Relaxed structures: I4/mcm Pt3Ge(112) on F-43m SiC(110)

1 cell of Pt3Ge(112) on 3 of SiC(110), with [11-1] along [1-1-2]; the film is strained by −3.5% and −4.5% in the plane and +8.1% along its normal. The learned potential PET-MAD placed the film on the substrate, for up to three pairs of terminations. DFT then relaxed up to 6 Å on each side of the interface, with the rest of the substrate held and the rest of the film rigid, and the same atoms of each slab alone.

The interface (36 C, 10 Ge, 30 Pt and 36 Si atoms), relaxed in r2SCAN+rVV10:
112
Lattice="3.0762 4.3503 0 -6.1523 4.3503 0 0 0 46.08" pbc="T T F"
C -0.002 1.129 6.625
C -3.079 5.479 6.625
C -0.002 5.479 6.625
Si -1.542 1.952 6.863
Si -4.618 6.303 6.863
Si -1.542 6.303 6.863
Si -0.001 0.003 8.094
C -4.616 3.291 8.132
C -1.54 3.291 8.132
C 1.536 3.291 8.132
Si -3.077 4.353 8.094
Si -0.001 4.353 8.094
C -0.002 1.084 9.676
Si -1.539 2.173 9.703
Si 1.537 2.173 9.703
C -3.078 5.435 9.676
C -0.002 5.435 9.676
Si -1.539 6.523 9.703
Si -0.001 0.002 11.217
C -4.616 3.267 11.221
C -1.54 3.267 11.221
C 1.536 3.267 11.221
Si -3.077 4.353 11.217
Si -0.001 4.353 11.217
C 0 1.088 12.756
Si -1.538 2.175 12.756
Si 1.538 2.175 12.756
C -3.076 5.438 12.756
C 0 5.438 12.756
Si -1.538 6.525 12.756
Si 0 0 14.294
C -4.614 3.263 14.294
C -1.538 3.263 14.294
C 1.538 3.263 14.294
Si -3.076 4.35 14.294
Si 0 4.35 14.294
C 0 1.088 15.832
Si -1.538 2.175 15.832
Si 1.538 2.175 15.832
C -3.076 5.438 15.832
C 0 5.438 15.832
Si -1.538 6.525 15.832
Si 0 0 17.37
C -4.614 3.263 17.37
C -1.538 3.263 17.37
C 1.538 3.263 17.37
Si -3.076 4.35 17.37
Si 0 4.35 17.37
C -0.003 1.086 18.908
Si -1.539 2.176 18.911
Si 1.535 2.173 18.91
C -3.076 5.439 18.909
C 0 5.437 18.914
Si -1.538 6.525 18.901
C -4.614 3.265 20.426
C 1.531 3.257 20.449
Si -3.077 4.35 20.449
Si 3.069 4.342 20.444
C -1.539 3.262 20.452
Si 0 4.343 20.454
Si -1.531 6.518 21.945
C -0.013 1.071 21.988
Si -1.538 2.164 22
Si 1.53 2.175 22.003
C 0.006 5.447 21.999
C -3.082 5.468 21.978
C -4.58 3.272 23.421
C -1.549 3.347 23.432
Si 0.019 4.303 23.496
Si -3.085 4.388 23.514
C 1.535 3.249 23.551
Si -6.118 4.327 23.558
Pt 0.771 1.738 24.987
Ge -1.288 6.689 25.114
Pt -1.698 2.861 25.509
Pt 0.133 4.828 25.787
Pt -3.096 5.257 25.762
Pt -5.302 3.806 26.82
Ge -0.614 1.371 27.146
Pt 1.328 2.965 27.471
Ge -2.872 3.489 27.703
Pt -1.324 5.812 27.984
Pt 1.129 5.146 29.15
Pt -3.931 5.272 29.108
Pt -0.877 3.282 29.199
Pt -2.803 7.74 29.408
Pt -3.386 2.8 30.438
Ge -1.814 5.245 30.466
Pt 0.161 1.377 30.932
Ge 1.461 3.354 30.906
Pt -1.263 3.441 32.199
Pt -3.572 5.084 32.196
Pt 0.72 5.304 32.197
Pt -2.475 7.568 32.203
Ge -0.229 0.827 33.531
Pt 1.155 2.795 33.467
Ge -3.1 3.296 33.881
Pt -1.415 5.675 33.941
Pt 1.03 5.08 35.173
Pt -2.797 7.783 35.176
Pt -0.945 3.219 35.263
Pt -3.892 5.301 35.255
Pt -3.485 2.757 36.353
Ge 1.328 3.035 36.578
Ge -1.829 5.102 36.799
Pt -0.07 1.052 37.105
Pt 0.374 5.113 38.124
Pt -2.547 7.177 38.133
Pt -1.469 3.131 38.292
Pt -3.799 4.779 38.301
Pt 1.095 2.707 38.938
Ge -3.573 2.62 39.511

The strained slab of I4/mcm Pt3Ge(112) alone (10 Ge and 30 Pt atoms), relaxed in r2SCAN+rVV10:
40
Lattice="3.0762 4.3503 0 -6.1523 4.3503 0 0 0 28" pbc="T T F"
Ge -1.89 6.146 6.59
Pt 0.078 1.702 7.454
Pt -2.699 2.44 7.52
Pt -0.796 4.24 7.732
Pt -3.563 5.259 8.164
Pt -2.449 7.812 8.325
Ge 1.478 4.822 8.481
Pt 1.192 2.742 9.549
Ge -2.944 3.408 9.733
Pt -1.36 5.794 9.912
Pt 1.11 5.147 10.988
Pt -0.914 3.247 11.102
Pt -3.891 5.243 11.143
Pt -2.822 7.78 11.168
Pt -3.413 2.806 12.356
Ge -1.743 5.221 12.423
Pt 0.156 1.364 12.819
Ge 1.491 3.354 12.755
Pt -1.268 3.428 14.086
Pt -3.576 5.071 14.083
Pt 0.715 5.291 14.084
Pt -2.48 7.555 14.09
Ge -0.233 0.814 15.418
Pt 1.15 2.782 15.354
Ge -3.105 3.282 15.768
Pt -1.42 5.662 15.828
Pt 1.025 5.067 17.06
Pt -3.897 5.288 17.143
Pt -2.802 7.77 17.063
Pt -0.95 3.206 17.15
Pt -3.489 2.743 18.24
Ge 1.323 3.021 18.465
Ge -1.834 5.088 18.686
Pt -0.075 1.038 18.992
Pt 0.369 5.099 20.011
Pt -2.552 7.164 20.02
Pt -1.474 3.117 20.18
Pt -3.803 4.765 20.188
Pt 1.09 2.694 20.826
Ge -3.578 2.607 21.398

The interface (36 C, 10 Ge, 30 Pt and 36 Si atoms), relaxed in r2SCAN+rVV10:
112
Lattice="3.0762 4.3503 0 -6.1523 4.3503 0 0 0 46.08" pbc="T T F"
C -0.002 1.129 6.66
C -3.079 5.479 6.66
C -0.002 5.479 6.66
Si -1.542 1.952 6.897
Si -4.618 6.303 6.897
Si -1.542 6.303 6.897
Si -0.001 0.003 8.129
Si -3.077 4.353 8.129
Si -0.001 4.353 8.129
C -4.616 3.291 8.166
C -1.54 3.291 8.166
C 1.536 3.291 8.166
C -0.002 1.084 9.711
Si -1.539 2.173 9.737
Si 1.537 2.173 9.737
C -3.078 5.435 9.711
C -0.002 5.435 9.711
Si -1.539 6.523 9.737
Si -0.001 0.002 11.252
C -4.616 3.267 11.255
C -1.54 3.267 11.255
C 1.536 3.267 11.255
Si -3.077 4.353 11.252
Si -0.001 4.353 11.252
C 0 1.088 12.79
Si -1.538 2.175 12.79
Si 1.538 2.175 12.79
C -3.076 5.438 12.79
C 0 5.438 12.79
Si -1.538 6.525 12.79
Si 0 0 14.328
C -4.614 3.263 14.328
C -1.538 3.263 14.328
C 1.538 3.263 14.328
Si -3.076 4.35 14.328
Si 0 4.35 14.328
C 0 1.088 15.866
Si -1.538 2.175 15.866
Si 1.538 2.175 15.866
C -3.076 5.438 15.866
C 0 5.438 15.866
Si -1.538 6.525 15.866
Si 0 0 17.404
C -4.614 3.263 17.404
C -1.538 3.263 17.404
C 1.538 3.263 17.404
Si -3.076 4.35 17.404
Si 0 4.35 17.404
C -0.001 1.085 18.947
Si -1.538 2.174 18.946
C -3.073 5.439 18.945
C -0.001 5.438 18.949
Si -4.615 6.522 18.937
Si -1.537 6.527 18.938
C -4.609 3.27 20.464
C -1.535 3.256 20.487
C 1.532 3.258 20.468
Si -3.067 4.349 20.488
Si -0.002 4.343 20.489
Si -3.081 8.69 20.485
C -0.006 1.074 22.037
Si -1.54 2.162 22.04
C 0.001 5.447 22.038
C -3.068 5.467 22.016
Si -4.617 6.496 21.984
Si -1.529 6.537 21.991
C 1.534 3.241 23.466
C -4.585 3.31 23.471
C -1.556 3.322 23.474
Si -0.001 4.289 23.524
Si -3.057 4.386 23.564
Si -3.087 8.657 23.562
Ge -1.256 6.675 25.135
Ge 1.32 2.429 25.252
Pt -1.838 2.813 25.547
Pt -0.251 0.704 25.775
Pt 0.098 4.705 25.843
Pt -3.028 5.257 25.813
Pt -4.719 3.485 27.188
Pt 1.786 3.068 27.581
Ge -2.342 3.312 27.925
Ge 0.407 1.149 28.329
Pt -0.973 5.519 28.356
Pt -3.531 5.109 29.407
Pt -0.556 3.11 29.604
Pt 1.407 4.985 29.567
Pt -2.415 7.558 29.759
Pt -3.032 2.717 30.858
Ge -1.381 5.122 30.936
Ge 1.9 3.241 31.285
Pt 0.512 1.274 31.351
Pt -0.912 3.338 32.618
Pt -3.22 4.981 32.615
Pt 1.072 5.2 32.616
Pt -2.123 7.465 32.622
Ge 0.141 0.755 33.881
Pt 1.506 2.692 33.886
Ge -2.713 3.252 34.337
Pt -1.025 5.628 34.346
Pt 1.411 5.014 35.528
Pt -2.421 7.726 35.531
Pt -0.607 3.177 35.678
Pt -3.479 5.21 35.676
Pt -3.154 2.623 36.843
Ge 1.753 3.045 37.081
Ge -1.469 5.013 37.34
Pt 0.351 1.049 37.444
Pt 0.823 4.884 38.427
Pt -2.35 7.122 38.426
Pt -1.159 2.991 38.678
Pt -3.474 4.621 38.683
Pt 1.347 2.458 39.497

The strained slab of I4/mcm Pt3Ge(112) alone (10 Ge and 30 Pt atoms), relaxed in r2SCAN+rVV10:
40
Lattice="3.0762 4.3503 0 -6.1523 4.3503 0 0 0 28" pbc="T T F"
Ge 1.927 3.243 6.9
Ge -1.1 5.486 6.858
Pt 0.508 1.237 7.144
Pt -0.87 3.332 8.108
Pt -3.208 4.986 8.108
Pt 1.058 5.23 8.06
Pt -2.062 7.436 8.059
Pt 1.578 2.75 9.508
Ge 0.189 0.779 9.616
Ge -2.7 3.222 9.759
Pt -1.012 5.613 9.845
Pt -0.615 3.117 11.191
Pt 1.366 4.98 11.201
Pt -3.497 5.152 11.189
Pt -2.402 7.641 11.205
Pt -3.079 2.69 12.466
Ge -1.382 5.086 12.515
Pt 0.511 1.238 12.931
Ge 1.898 3.205 12.865
Pt -0.913 3.302 14.198
Pt -3.221 4.945 14.195
Pt 1.07 5.165 14.196
Pt -2.125 7.429 14.201
Ge 0.14 0.719 15.461
Pt 1.505 2.656 15.466
Ge -2.715 3.216 15.916
Pt -1.027 5.592 15.925
Pt 1.41 4.979 17.108
Pt -2.423 7.69 17.111
Pt -0.608 3.141 17.257
Pt -3.48 5.174 17.256
Pt -3.156 2.588 18.423
Ge 1.751 3.009 18.66
Ge -1.47 4.977 18.919
Pt 0.35 1.013 19.023
Pt 0.822 4.849 20.006
Pt -2.352 7.086 20.005
Pt -1.16 2.956 20.258
Pt -3.476 4.585 20.263
Pt 1.345 2.422 21.077

The interface (36 C, 10 Ge, 30 Pt and 36 Si atoms), relaxed in r2SCAN+rVV10:
112
Lattice="3.0762 4.3503 0 -6.1523 4.3503 0 0 0 46.08" pbc="T T F"
C -0.002 1.129 6.557
C -3.079 5.479 6.557
C -0.002 5.479 6.557
Si -1.542 1.952 6.795
Si -4.618 6.303 6.795
Si -1.542 6.303 6.795
Si -0.001 0.003 8.026
Si -3.077 4.353 8.026
Si -0.001 4.353 8.026
C -4.616 3.291 8.064
C -1.54 3.291 8.064
C 1.536 3.291 8.064
C -0.002 1.084 9.608
Si -1.539 2.173 9.635
Si 1.537 2.173 9.635
C -3.078 5.435 9.608
C -0.002 5.435 9.608
Si -1.539 6.523 9.635
Si -0.001 0.002 11.149
Si -3.077 4.353 11.149
Si -0.001 4.353 11.149
C -4.616 3.267 11.153
C -1.54 3.267 11.153
C 1.536 3.267 11.153
C 0 1.088 12.688
Si -1.538 2.175 12.688
Si 1.538 2.175 12.688
C -3.076 5.438 12.688
C 0 5.438 12.688
Si -1.538 6.525 12.688
Si 0 0 14.226
C -4.614 3.263 14.226
C -1.538 3.263 14.226
C 1.538 3.263 14.226
Si -3.076 4.35 14.226
Si 0 4.35 14.226
C 0 1.088 15.764
Si -1.538 2.175 15.764
Si 1.538 2.175 15.764
C -3.076 5.438 15.764
C 0 5.438 15.764
Si -1.538 6.525 15.764
Si 0 0 17.302
C -4.614 3.263 17.302
C -1.538 3.263 17.302
C 1.538 3.263 17.302
Si -3.076 4.35 17.302
Si 0 4.35 17.302
C 0 1.093 18.836
Si 1.536 2.178 18.828
C -3.083 5.436 18.827
Si -1.548 6.526 18.843
Si -1.536 2.182 18.856
C -0.003 5.446 18.859
C 1.533 3.278 20.348
Si -0.01 0.01 20.375
C -1.54 3.278 20.406
Si -3.088 4.338 20.356
Si 0.003 4.362 20.41
C -1.55 7.606 20.381
C -0.023 1.151 21.899
C -3.093 5.426 21.857
Si -4.615 6.516 21.857
Si -1.557 6.505 21.943
Si -1.557 2.228 21.981
C 0.013 5.463 21.993
C 1.578 3.289 23.306
Si -6.138 4.35 23.369
Si -3.183 4.405 23.446
C -1.588 7.625 23.393
C -1.586 3.401 23.533
Si 0.054 4.328 23.515
Pt -3.617 6.353 24.777
Ge -1.147 2.724 25.355
Pt 0.251 0.845 25.5
Pt 0.752 4.346 25.818
Ge -3.456 4.722 26.589
Pt -1.83 7.153 26.556
Pt -2.391 2.285 27.398
Pt 1.664 2.371 27.682
Pt -1.249 4.693 27.669
Pt -0.288 0.43 28.07
Ge -2.341 6.69 28.977
Pt -3.872 4.212 29.064
Pt -0.36 2.781 29.428
Ge 0.81 4.887 29.427
Pt -1.683 4.973 30.688
Pt 0.153 0.361 30.822
Pt -2.782 2.479 30.812
Pt -4.043 6.584 30.77
Pt 0.729 4.305 32.01
Ge -0.654 2.337 32.075
Ge -3.526 4.806 32.424
Pt -1.837 7.19 32.49
Pt -0.185 0.553 33.757
Pt -2.493 2.196 33.754
Pt -1.397 4.68 33.761
Pt -4.354 6.766 33.755
Pt -3.88 4.258 34.951
Ge -2.204 6.579 35.173
Ge 0.979 4.75 35.386
Pt -0.379 2.776 35.576
Pt 0.077 0.145 36.518
Pt -2.982 2.36 36.691
Pt -4.122 6.362 36.71
Pt -1.863 4.8 37.131
Pt 0.727 4.364 37.916
Ge -0.971 2.64 38.129
Pt -1.879 7.171 38.43
Ge -3.708 4.821 38.754
Pt -0.083 0.751 39.21
Pt 1.835 2.628 39.544

The strained slab of I4/mcm Pt3Ge(112) alone (10 Ge and 30 Pt atoms), relaxed in r2SCAN+rVV10:
40
Lattice="3.0762 4.3503 0 -6.1523 4.3503 0 0 0 28" pbc="T T F"
Pt 0.03 0.219 6.729
Pt -4.205 6.465 6.964
Ge -0.575 2.356 7.618
Pt 0.681 4.359 7.824
Ge -3.36 4.562 8.092
Pt -1.873 7.118 8.212
Pt -2.449 2.343 9.222
Pt -1.356 4.808 9.5
Pt -0.089 0.789 9.563
Pt 1.845 2.673 9.715
Pt -3.868 4.433 10.707
Ge -2.139 6.794 10.834
Ge 1.054 4.912 11.09
Pt -0.377 2.939 11.254
Pt 0.121 0.439 12.496
Pt -2.848 2.494 12.46
Pt -1.739 4.98 12.495
Pt -4.048 6.665 12.527
Pt 0.676 4.368 13.744
Ge -0.707 2.4 13.808
Ge -3.579 4.869 14.158
Pt -1.89 7.252 14.224
Pt -0.238 0.616 15.491
Pt -2.546 2.259 15.488
Pt 1.745 2.478 15.489
Pt -1.45 4.743 15.494
Pt -3.932 4.321 16.685
Ge -2.256 6.642 16.907
Ge 0.926 4.812 17.12
Pt -0.432 2.839 17.31
Pt 0.024 0.207 18.251
Pt -3.035 2.423 18.424
Pt -4.175 6.425 18.443
Pt -1.916 4.862 18.865
Pt 0.674 4.427 19.65
Ge -1.024 2.702 19.862
Pt -1.932 7.234 20.164
Ge -3.76 4.884 20.487
Pt -0.136 0.814 20.944
Pt 1.782 2.691 21.277
